Relaxed structures from a DFT study of C on N's site next to C on Si's site in Si3N4 (P63/m)

They can include metastable forms, forms that only their symmetry keeps from distorting, and reference structures, such as a clean host or a free molecule. Many lattices were held, and may come from another functional. Learned potentials proposed many of the starting structures, and made any amorphous part.

A supercell with the defect (2 C, 47 N and 35 Si atoms, charge -3), relaxed in HSE06:
84
Lattice="3.8027 -6.5865 -5.8122 3.8027 6.5865 -5.8122 7.6055 0 5.8122" pbc="T T T"
N 6.239 -1.94 -9.498
N 6.57 2.192 -9.454
N 10.018 -0.113 -9.443
Si 5.448 -1.543 -7.97
Si 10.033 -1.093 -8.036
N 8.877 1.869 -7.928
Si 7.335 2.634 -7.949
N 6.29 -2.082 -6.7
Si 7.795 -2.673 -6.563
N 10.016 -0.206 -6.527
Si 5.129 1.045 -6.537
Si 9.787 1.511 -6.532
N 6.525 2.115 -6.493
N 5.168 -4.589 -5.089
Si 3.635 -3.813 -5.057
N 8.628 -2.177 -5.078
N 11.416 -2.176 -5.083
Si 13.008 -1.499 -5.104
Si 10.012 -1.159 -5.089
N 12.824 0.228 -5.121
N 8.952 1.963 -5.071
Si 7.36 2.687 -5.079
N 4.824 4.415 -5.087
N 7.575 4.4 -5.081
N 3.765 -2.069 -5.021
C 5.071 0.054 -5.002
Si 6.214 5.496 -5.042
C 4.688 -1.125 -4.422
N 7.782 -4.49 -3.672
Si 12.792 1.158 -3.656
N 11.396 2.188 -3.659
N 10.004 4.586 -3.652
Si 6.067 -4.654 -3.577
Si 7.876 -2.776 -3.623
N 9.996 -0.198 -3.633
Si 5.201 1.169 -3.574
Si 9.801 1.523 -3.633
N 3.797 2.212 -3.599
N 6.591 2.214 -3.605
Si 4.014 3.935 -3.614
N 6.235 -2.725 -3.356
Si 5.244 -1.565 -2.571
Si 11.229 -3.879 -2.156
N 8.652 -2.166 -2.186
N 11.421 -2.175 -2.197
Si 2.36 -1.162 -2.16
Si 10.041 -1.155 -2.181
N 5.293 0.186 -2.161
N 12.794 0.197 -2.233
N 8.975 1.996 -2.18
Si 7.392 2.725 -2.166
N 4.903 4.385 -2.2
N 7.623 4.433 -2.165
Si 9.219 5.061 -2.187
N 3.687 -2.245 -2.146
N 7.585 -4.391 -0.771
Si 7.712 -2.646 -0.797
N 6.152 -1.996 -0.787
Si 9.004 -5.386 -0.741
N 10.394 -4.331 -0.699
N 2.368 -0.189 -0.723
N 9.938 -0.186 -0.737
Si 5.241 1.112 -0.718
Si 9.804 1.536 -0.727
Si 2.241 1.563 -0.696
N 3.866 2.154 -0.712
N 6.622 2.187 -0.709
N 11.397 2.176 -0.735
Si 11.618 3.889 -0.713
N 10.032 4.593 -0.732
N 8.559 -2.173 0.69
Si 5.39 -1.564 0.653
Si 9.927 -1.125 0.723
N 5.32 0.159 0.721
N 8.999 1.994 0.734
Si 7.418 2.698 0.739
Si 7.784 -2.682 2.155
N 9.867 -0.197 2.199
Si 5.298 1.082 2.167
Si 9.814 1.534 2.205
N 6.659 2.161 2.193
N 8.565 -2.183 3.627
N 5.325 0.2 3.653
N 8.985 1.97 3.655

A supercell with the defect (2 C, 47 N and 35 Si atoms, charge -3), relaxed in PBEsol:
84
Lattice="3.8027 -6.5865 -5.8122 3.8027 6.5865 -5.8122 7.6055 0 5.8122" pbc="T T T"
N 6.245 -1.948 -9.491
N 6.554 2.192 -9.452
N 10.024 -0.088 -9.441
Si 5.45 -1.556 -7.962
Si 10.04 -1.077 -8.032
N 8.861 1.856 -7.932
Si 7.322 2.634 -7.948
N 6.273 -2.097 -6.667
Si 7.799 -2.669 -6.56
N 10.026 -0.192 -6.523
Si 5.126 1.028 -6.532
Si 9.78 1.525 -6.532
N 6.511 2.115 -6.491
N 5.152 -4.606 -5.09
Si 3.624 -3.815 -5.052
N 8.635 -2.17 -5.08
N 11.417 -2.173 -5.079
Si 13.014 -1.51 -5.102
Si 10.02 -1.147 -5.086
N 12.821 0.217 -5.122
N 8.94 1.976 -5.072
Si 7.343 2.694 -5.079
N 4.836 4.423 -5.085
N 7.573 4.406 -5.076
N 3.777 -2.074 -5.017
C 5.082 0.039 -5.002
Si 6.221 5.513 -5.043
C 4.7 -1.144 -4.41
N 7.782 -4.5 -3.68
Si 12.784 1.145 -3.655
N 11.396 2.188 -3.66
N 10.01 4.571 -3.656
Si 6.062 -4.682 -3.581
Si 7.877 -2.78 -3.633
N 9.998 -0.183 -3.632
Si 5.198 1.158 -3.577
Si 9.794 1.539 -3.633
N 3.799 2.211 -3.6
N 6.577 2.22 -3.603
Si 4.026 3.934 -3.613
N 6.223 -2.742 -3.375
Si 5.253 -1.575 -2.561
Si 11.215 -3.878 -2.153
N 8.652 -2.159 -2.196
N 11.418 -2.174 -2.197
Si 2.372 -1.151 -2.161
Si 10.044 -1.145 -2.183
N 5.3 0.177 -2.157
N 12.791 0.183 -2.232
N 8.966 2.01 -2.18
Si 7.377 2.733 -2.163
N 4.909 4.395 -2.196
N 7.621 4.44 -2.163
Si 9.227 5.047 -2.187
N 3.691 -2.246 -2.135
N 7.584 -4.39 -0.774
Si 7.72 -2.646 -0.804
N 6.145 -2.011 -0.806
Si 8.997 -5.394 -0.741
N 10.379 -4.327 -0.695
N 2.377 -0.174 -0.725
N 9.94 -0.176 -0.738
Si 5.237 1.107 -0.717
Si 2.236 1.58 -0.699
Si 9.801 1.55 -0.728
N 3.867 2.158 -0.713
N 6.609 2.192 -0.706
N 11.402 2.173 -0.734
Si 11.635 3.885 -0.713
N 10.04 4.576 -0.729
Si 5.395 -1.578 0.65
N 8.568 -2.17 0.682
Si 9.939 -1.118 0.72
N 5.331 0.147 0.719
N 8.993 2.004 0.733
Si 7.407 2.702 0.741
Si 7.8 -2.683 2.152
N 9.873 -0.188 2.196
Si 5.298 1.068 2.167
Si 9.81 1.545 2.203
N 6.65 2.161 2.195
N 8.575 -2.177 3.625
N 5.334 0.188 3.655
N 8.976 1.977 3.652

A supercell with the defect (2 C, 47 N and 35 Si atoms, charge -3), relaxed in RPBE:
84
Lattice="3.8027 -6.5865 -5.8122 3.8027 6.5865 -5.8122 7.6055 0 5.8122" pbc="T T T"
N 6.246 -1.946 -9.488
N 6.559 2.191 -9.453
N 10.019 -0.09 -9.441
Si 5.452 -1.554 -7.958
Si 10.036 -1.079 -8.033
N 8.86 1.848 -7.934
Si 7.326 2.633 -7.949
N 6.271 -2.082 -6.655
Si 7.793 -2.665 -6.559
N 10.023 -0.195 -6.524
Si 5.132 1.029 -6.532
Si 9.78 1.522 -6.533
N 6.516 2.113 -6.491
N 5.151 -4.612 -5.092
Si 3.626 -3.816 -5.055
N 8.626 -2.163 -5.079
N 11.415 -2.173 -5.078
Si 13.014 -1.509 -5.1
Si 10.015 -1.149 -5.086
N 12.829 0.218 -5.121
N 8.941 1.971 -5.073
Si 7.347 2.693 -5.079
N 4.832 4.425 -5.085
N 7.573 4.406 -5.076
N 3.775 -2.075 -5.027
C 5.095 0.041 -5.006
Si 6.218 5.511 -5.043
C 4.703 -1.138 -4.411
N 7.783 -4.5 -3.679
Si 12.788 1.146 -3.655
N 11.397 2.187 -3.66
N 10.009 4.573 -3.656
Si 6.062 -4.684 -3.583
Si 7.873 -2.778 -3.633
N 9.994 -0.185 -3.632
Si 5.205 1.156 -3.579
Si 9.795 1.535 -3.633
N 3.802 2.207 -3.601
N 6.581 2.218 -3.604
Si 4.025 3.933 -3.613
N 6.22 -2.738 -3.383
Si 5.253 -1.573 -2.565
Si 11.217 -3.878 -2.154
N 8.646 -2.155 -2.196
N 11.418 -2.173 -2.196
Si 2.368 -1.153 -2.161
Si 10.041 -1.146 -2.183
N 5.312 0.177 -2.158
N 12.798 0.185 -2.232
N 8.967 2.005 -2.18
Si 7.38 2.732 -2.164
N 4.904 4.398 -2.195
N 7.62 4.44 -2.164
Si 9.227 5.048 -2.186
N 3.69 -2.245 -2.133
N 7.585 -4.391 -0.774
Si 7.718 -2.645 -0.803
N 6.145 -2.01 -0.806
Si 9.001 -5.395 -0.741
N 10.382 -4.329 -0.697
N 2.373 -0.176 -0.725
N 9.934 -0.177 -0.738
Si 5.24 1.109 -0.718
Si 9.802 1.547 -0.728
Si 2.237 1.576 -0.7
N 3.867 2.159 -0.714
N 6.613 2.191 -0.706
N 11.404 2.172 -0.733
Si 11.632 3.885 -0.712
N 10.039 4.579 -0.728
Si 5.396 -1.576 0.649
N 8.564 -2.167 0.682
Si 9.936 -1.12 0.72
N 5.337 0.149 0.718
N 8.995 2.003 0.733
Si 7.41 2.701 0.741
Si 7.797 -2.683 2.152
N 9.864 -0.19 2.196
Si 5.303 1.069 2.167
Si 9.811 1.543 2.203
N 6.655 2.158 2.194
N 8.57 -2.175 3.626
N 5.342 0.189 3.654
N 8.977 1.975 3.652

A supercell with the defect (2 C, 47 N and 35 Si atoms, charge -3), relaxed in r2SCAN:
84
Lattice="3.8027 -6.5865 -5.8122 3.8027 6.5865 -5.8122 7.6055 0 5.8122" pbc="T T T"
N 6.239 -1.936 -9.496
N 6.572 2.191 -9.452
N 10.018 -0.112 -9.442
Si 5.447 -1.539 -7.967
Si 10.032 -1.095 -8.033
N 8.879 1.867 -7.929
Si 7.339 2.635 -7.949
N 6.287 -2.077 -6.694
Si 7.791 -2.671 -6.562
N 10.017 -0.207 -6.525
Si 5.134 1.046 -6.536
Si 9.788 1.509 -6.532
N 6.528 2.118 -6.493
N 5.167 -4.595 -5.093
Si 3.636 -3.813 -5.057
N 8.627 -2.177 -5.079
N 11.417 -2.176 -5.082
Si 13.008 -1.497 -5.102
Si 10.012 -1.161 -5.088
N 12.824 0.229 -5.12
N 8.951 1.961 -5.071
Si 7.362 2.688 -5.078
N 4.824 4.416 -5.087
N 7.576 4.401 -5.081
N 3.765 -2.071 -5.025
C 5.079 0.058 -5.005
Si 6.214 5.495 -5.044
C 4.694 -1.123 -4.42
N 7.781 -4.492 -3.671
Si 12.794 1.158 -3.655
N 11.396 2.188 -3.657
N 10.004 4.586 -3.651
Si 6.067 -4.677 -3.583
Si 7.869 -2.775 -3.626
N 9.995 -0.199 -3.632
Si 5.205 1.171 -3.577
Si 9.801 1.52 -3.632
N 3.797 2.212 -3.599
N 6.591 2.219 -3.604
Si 4.013 3.937 -3.615
N 6.228 -2.72 -3.369
Si 5.244 -1.562 -2.575
Si 11.23 -3.879 -2.156
N 8.648 -2.167 -2.188
N 11.42 -2.175 -2.196
Si 2.36 -1.163 -2.161
Si 10.037 -1.157 -2.18
N 5.298 0.189 -2.161
N 12.794 0.199 -2.232
N 8.976 1.995 -2.18
Si 7.394 2.726 -2.165
N 4.901 4.387 -2.2
N 7.623 4.433 -2.165
Si 9.219 5.062 -2.186
N 3.689 -2.244 -2.146
N 7.586 -4.392 -0.768
Si 7.713 -2.646 -0.794
N 6.152 -2 -0.785
Si 9.005 -5.386 -0.74
N 10.394 -4.329 -0.699
N 2.368 -0.19 -0.724
N 9.934 -0.187 -0.736
Si 5.242 1.115 -0.718
Si 9.805 1.535 -0.727
Si 2.241 1.56 -0.699
N 3.864 2.155 -0.712
N 6.621 2.19 -0.707
N 11.398 2.176 -0.734
Si 11.617 3.889 -0.713
N 10.032 4.593 -0.73
N 8.56 -2.175 0.691
Si 5.392 -1.562 0.654
Si 9.926 -1.127 0.722
N 5.323 0.161 0.722
N 9.001 1.995 0.733
Si 7.42 2.697 0.74
Si 7.783 -2.682 2.156
N 9.867 -0.197 2.198
Si 5.3 1.083 2.168
Si 9.814 1.534 2.204
N 6.66 2.162 2.193
N 8.565 -2.183 3.627
N 5.328 0.201 3.653
N 8.986 1.971 3.653
